Relaxed surfaces of SrPt5Ge2 (Immm)

Miller indices refer to the conventional cell with roughly a = 4.0 Å, b = 7.2 Å, c = 10.0 Å. A slab's termination, or an adsorbate's site, needn't be the most stable one. Unless it was free, the lattice is the bulk crystal's, which may come from another functional.

A (110) slab (12 Ge, 30 Pt and 6 Sr atoms), relaxed in r2SCAN:
48
Lattice="8.2303 0 0 0 9.8808 0 0 0 25.8722" pbc="T T F"
Sr 0.491 0 7.779
Pt 5.473 1.294 8.637
Pt 5.473 8.587 8.637
Pt 1.3 3.622 8.678
Pt 1.3 6.259 8.678
Ge 3.321 2.435 9.077
Ge 3.321 7.446 9.077
Ge 7.373 2.566 9.232
Ge 7.373 7.315 9.232
Pt 3.139 0 9.479
Pt 7.271 4.94 9.659
Pt 0.972 1.458 10.508
Pt 5.083 3.416 10.504
Pt 5.083 6.465 10.504
Pt 0.972 8.422 10.508
Sr 6.443 0 11.236
Sr 2.378 4.94 11.198
Pt 3.414 1.446 11.834
Pt 7.528 3.356 11.849
Pt 7.528 6.525 11.849
Pt 3.414 8.434 11.834
Ge 1.266 2.424 12.95
Ge 5.272 2.516 12.922
Pt 5.389 4.94 12.896
Ge 5.272 7.365 12.922
Ge 1.266 7.457 12.95
Pt 1.148 0 12.976
Pt 7.24 1.585 14.023
Pt 3.124 3.494 14.038
Pt 3.124 6.387 14.038
Pt 7.24 8.296 14.023
Sr 0.095 4.94 14.636
Sr 4.159 0 14.674
Pt 1.455 1.524 15.368
Pt 5.566 3.482 15.365
Pt 5.566 6.399 15.365
Pt 1.455 8.357 15.368
Pt 7.497 0 16.213
Pt 3.399 4.94 16.394
Ge 7.395 2.374 16.64
Ge 7.395 7.507 16.64
Ge 3.217 2.505 16.796
Ge 3.217 7.376 16.796
Pt 5.237 1.319 17.194
Pt 1.065 3.647 17.235
Pt 1.065 6.234 17.235
Pt 5.237 8.562 17.194
Sr 6.046 4.94 18.093

A (110) slab (6 Ge, 15 Pt and 3 Sr atoms), relaxed in r2SCAN with the first 11 atoms held:
24
Lattice="6.4298 0 0 -1.1623 6.3239 0 0 0 25.1921" pbc="T T F"
Pt 5.919 1.665 10.511
Pt 0.568 6.123 10.511
Sr 4.028 4.836 11.191
Pt 3.3 1.684 11.871
Pt 1.059 3.55 11.871
Pt 0.775 0.931 12.936
Ge 5.318 2.503 12.936
Ge 1.5 5.682 12.936
Pt 4.68 0.178 14.001
Pt -0.671 4.635 14.001
Sr 2.79 3.349 14.681
Sr 0.32 0.384 7.817
Pt 4.486 3.326 8.597
Pt 2.46 5.013 8.597
Ge 3.919 0.961 9.232
Ge 0.236 4.028 9.232
Pt 2.013 2.416 9.513
Pt 2.111 0.19 15.322
Pt -0.194 2.11 15.322
Pt 4.853 5.826 16.278
Ge 4.034 0.915 16.722
Ge 0.17 4.133 16.722
Pt 4.388 3.219 17.184
Pt 2.372 4.897 17.184

A (103) slab (10 Ge, 25 Pt and 5 Sr atoms), relaxed in r2SCAN:
40
Lattice="7.1975 0 0 -3.5988 7.7625 0 0 0 26.8532" pbc="T T F"
Ge 3.599 1.507 7.595
Sr 0 5.969 8.139
Pt 2.251 3.498 8.334
Pt 4.947 3.498 8.334
Pt 3.599 6.05 8.358
Pt 1.498 0.695 8.54
Pt 5.699 0.695 8.54
Ge 0 2.741 8.736
Ge 3.599 4.627 10.224
Pt -2.162 6.805 10.723
Pt 2.162 6.805 10.723
Pt 0 1.539 10.899
Sr 3.599 1.461 10.862
Pt -1.39 3.948 11.026
Pt 1.39 3.948 11.026
Ge 0 6.071 11.502
Ge 3.599 7.677 12.739
Pt 1.401 2.083 13.309
Pt 5.797 2.083 13.309
Pt 0 4.553 13.427
Sr 3.599 4.553 13.427
Pt -1.401 7.023 13.544
Pt 1.401 7.023 13.544
Ge 3.599 1.428 14.114
Ge 0 3.034 15.351
Pt -1.39 5.158 15.827
Pt 1.39 5.158 15.827
Pt 0 7.566 15.954
Sr 3.599 7.644 15.992
Pt 2.162 2.3 16.13
Pt 5.035 2.3 16.13
Ge 3.599 4.478 16.629
Ge 0 6.364 18.118
Pt 2.101 0.648 18.313
Pt 5.097 0.648 18.313
Pt 3.599 3.055 18.495
Pt -2.251 5.607 18.519
Pt 2.251 5.607 18.519
Sr 0 3.137 18.714
Ge 3.599 7.599 19.258

A (100) slab (12 Ge, 30 Pt and 6 Sr atoms), relaxed in r2SCAN:
48
Lattice="7.1975 0 0 0 9.8808 0 0 0 25.3789" pbc="T T F"
Ge 0 2.549 7.404
Ge 0 7.332 7.404
Sr 3.599 4.94 7.521
Pt 2.064 1.36 7.878
Pt 5.134 1.36 7.878
Pt 0 4.94 7.854
Pt 2.064 8.521 7.878
Pt 5.134 8.521 7.878
Ge 3.599 2.432 9.588
Ge 3.599 7.449 9.588
Sr 0 0 9.652
Pt 1.41 3.462 9.669
Pt 5.788 3.462 9.669
Pt 1.41 6.418 9.669
Pt 5.788 6.418 9.669
Pt 3.599 0 9.816
Pt 0 4.94 11.63
Sr 3.599 4.94 11.648
Pt 2.201 1.472 11.722
Pt 4.996 1.472 11.722
Ge 0 2.492 11.672
Ge 0 7.389 11.672
Pt 2.201 8.409 11.722
Pt 4.996 8.409 11.722
Sr 0 0 13.731
Pt 3.599 0 13.749
Ge 3.599 2.449 13.707
Pt 1.398 3.469 13.657
Pt 5.8 3.469 13.657
Pt 1.398 6.412 13.657
Pt 5.8 6.412 13.657
Ge 3.599 7.432 13.707
Pt 0 4.94 15.563
Pt 2.189 1.478 15.71
Pt 5.008 1.478 15.71
Sr 3.599 4.94 15.727
Pt 2.189 8.403 15.71
Pt 5.008 8.403 15.71
Ge 0 2.508 15.791
Ge 0 7.372 15.791
Pt 3.599 0 17.525
Pt 1.535 3.581 17.501
Pt 5.663 3.581 17.501
Pt 1.535 6.3 17.501
Pt 5.663 6.3 17.501
Sr 0 0 17.858
Ge 3.599 2.391 17.975
Ge 3.599 7.49 17.975

A (121) slab (8 Ge, 20 Pt and 4 Sr atoms), relaxed in r2SCAN:
32
Lattice="6.4298 0 0 -0.0767 8.5558 0 0 0 24.4711" pbc="T T F"
Ge 3.829 8.313 7.677
Pt 4.365 5.868 7.974
Sr 5.384 2.603 8.234
Pt 2.196 1.482 8.282
Pt 2.329 4.291 8.469
Pt 1.94 7.119 8.551
Ge 0.149 5.501 8.785
Pt 5.805 8.082 9.073
Ge 2.685 2.77 10.305
Pt 3.356 0.147 10.366
Pt 0.808 1.254 10.829
Pt 0.454 4.058 10.796
Sr 4.052 5.61 10.958
Pt 0.915 6.952 11.037
Pt 4.699 2.458 11.588
Ge 5.298 8.49 11.638
Ge 1.367 5.421 12.833
Pt 2.042 2.897 12.883
Pt 5.75 6.96 13.434
Sr 2.613 8.301 13.513
Pt 5.933 4.102 13.642
Pt 6.287 1.298 13.675
Pt 3.385 5.208 14.105
Ge 4.056 2.585 14.166
Pt 0.86 5.829 15.398
Ge 0.086 8.41 15.686
Pt 4.724 6.792 15.92
Pt 4.412 1.065 16.003
Sr 1.358 2.752 16.237
Pt 4.545 3.874 16.19
Pt 2.299 8.043 16.497
Ge 2.836 5.598 16.794
